Relaxed structures: K2SrSnS4

In K2SrSnS4, every K atom was replaced by Na or Rb. Each began in the structure of K2SrSnS4, and the atoms and the lattice relaxed within its symmetry.

K2SrSnS4 (I-42m), relaxed in PBEsol+D3 (SIESTA):
{"group": "I-42m", "cell": {"a": 7.505, "c": 7.204}, "sites": [["K", "4c", 0, 0.5, 0], ["S", "8i", 0.1855, 0.1855, 0.7016], ["Sn", "2b", 0, 0, 0.5], ["Sr", "2a", 0, 0, 0]]}

Na2SrSnS4 (I-42m), unstable to distortion according to a learned potential, relaxed in r2SCAN (our DFT code):
{"group": "I-42m", "cell": {"a": 7.107, "c": 7.358}, "sites": [["Na", "4c", 0, 0.5, 0], ["S", "8i", 0.1978, 0.1978, 0.6843], ["Sn", "2b", 0, 0, 0.5], ["Sr", "2a", 0, 0, 0]]}

Na2SrSnS4 (I-42m), unstable to distortion according to a learned potential, relaxed in PBEsol (our DFT code):
{"group": "I-42m", "cell": {"a": 7.04, "c": 7.253}, "sites": [["Na", "4c", 0, 0.5, 0], ["S", "8i", 0.1997, 0.1997, 0.6881], ["Sn", "2b", 0, 0, 0.5], ["Sr", "2a", 0, 0, 0]]}

Na2SrSnS4 (I-42m), unstable to distortion according to a learned potential, relaxed in PBEsol+D3 (SIESTA):
{"group": "I-42m", "cell": {"a": 7.004, "c": 7.226}, "sites": [["Na", "4c", 0, 0.5, 0], ["S", "8i", 0.2025, 0.2025, 0.6899], ["Sn", "2b", 0, 0, 0.5], ["Sr", "2a", 0, 0, 0]]}

Rb2SrSnS4 (I-42m), relaxed in PBEsol (our DFT code):
{"group": "I-42m", "cell": {"a": 7.89, "c": 7.265}, "sites": [["Rb", "4c", 0, 0.5, 0], ["S", "8i", 0.173, 0.173, 0.7022], ["Sn", "2b", 0, 0, 0.5], ["Sr", "2a", 0, 0, 0]]}

Rb2SrSnS4 (I-42m), relaxed in r2SCAN+D3(BJ) (our DFT code):
{"group": "I-42m", "cell": {"a": 7.917, "c": 7.301}, "sites": [["Rb", "4c", 0, 0.5, 0], ["S", "8i", 0.1722, 0.1722, 0.7007], ["Sn", "2b", 0, 0, 0.5], ["Sr", "2a", 0, 0, 0]]}

Rb2SrSnS4 (I-42m), relaxed in PBEsol+D3 (SIESTA):
{"group": "I-42m", "cell": {"a": 7.808, "c": 7.235}, "sites": [["Rb", "4c", 0, 0.5, 0], ["S", "8i", 0.1769, 0.1769, 0.7043], ["Sn", "2b", 0, 0, 0.5], ["Sr", "2a", 0, 0, 0]]}

Rb2SrSnS4 (I-42m), held on the lattice of K2SrSnS4, relaxed in r2SCAN (our DFT code):
{"group": "I-42m", "cell": {"a": 7.7, "c": 7.315}, "sites": [["Rb", "4c", 0, 0.5, 0], ["S", "8i", 0.1762, 0.1762, 0.7012], ["Sn", "2b", 0, 0, 0.5], ["Sr", "2a", 0, 0, 0]]}

Rb2SrSnS4 (I-42m), held on the lattice of K2SrSnS4, relaxed in PBEsol (our DFT code):
{"group": "I-42m", "cell": {"a": 7.593, "c": 7.231}, "sites": [["Rb", "4c", 0, 0.5, 0], ["S", "8i", 0.1791, 0.1791, 0.7033], ["Sn", "2b", 0, 0, 0.5], ["Sr", "2a", 0, 0, 0]]}

Rb2SrSnS4 (I-42m), held on the lattice of K2SrSnS4, relaxed in PBEsol+D3 (SIESTA):
{"group": "I-42m", "cell": {"a": 7.505, "c": 7.203}, "sites": [["Rb", "4c", 0, 0.5, 0], ["S", "8i", 0.1831, 0.1831, 0.7053], ["Sn", "2b", 0, 0, 0.5], ["Sr", "2a", 0, 0, 0]]}
